Computed properties of AgAuZnCl4 (I-4)

This crystal was modelled from Cu2ZnCl4 (I-42m; itself a constructed crystal) by replacing Cu by Ag, then replacing 50% of the Ag by Au in an ordered pattern.

Our DFT code relaxed the cell in PBEsol, with our DFT code's soft PAW datasets, plane waves to 420 eV, Gaussian smearing of 0.02 eV. That geometry also served for the hybrid HSE06 (VASP).

Computing times, on virtual CPUs of a shared AMD EPYC server
Method | k-points | One run
PBEsol (our DFT code) | 6×6×6 | 39 s on 1 CPU
r2SCAN (our DFT code) | 6×6×6 | 39 s on 1 CPU
HSEsol (VASP) | 4×4×4 | not given
HSE06 (VASP) | 4×4×4 | not given
One run is the wall time to compute the 7-atom cell from scratch, at fixed geometry with those k-points, plus any analysis of its bands, orbitals and charges, which differs between methods.

A machine-learned potential finds that this structure, once disturbed, distorts and gains at least 58 meV per atom.

The crystal is tetragonal (I-4). Its primitive cell in JSON:
{"lattice_angstrom": [[-2.9843, 2.9843, 5.1531], [2.9843, -2.9843, 5.1531], [2.9843, 2.9843, -5.1531]], "species": ["Cl", "Cl", "Cl", "Cl", "Au", "Ag", "Zn"], "fractional": [[0.8856, 0.3446, 0.0016], [0.6554, 0.657, 0.541], [0.343, 0.884, 0.9984], [0.116, 0.1144, 0.459], [0.25, 0.75, 0.5], [0.75, 0.25, 0.5], [0.0, 0.0, 0.0]]}

Property | Method and value
Band gap (eV) | PBEsol gives 1.44, HSE06 gives 2.98
Formation energy (eV/atom) | PBEsol gives −0.571
Volume per atom (Å³) | PBEsol gives 26.23
Harmonic-mean electron mass (m_e) | PBEsol gives 0.326

In PBEsol the gap is direct; the valence edge is mainly Cl p and Au d. Local-orbital PBEsol in the program GPAW disagrees on the harmonic-mean electron mass, giving 0.544 m_e. r2SCAN in our DFT code disagrees on the formation energy, giving −0.736 eV/atom. LDA in the program GPAW has no result, as it relaxes the crystal to another structure. SCAN+rVV10 in the program VASP has no result, as it relaxes the crystal to another structure.

At 0 K, PBEsol finds it unstable, with imaginary vibration at the zone centre (down to 31i cm⁻¹).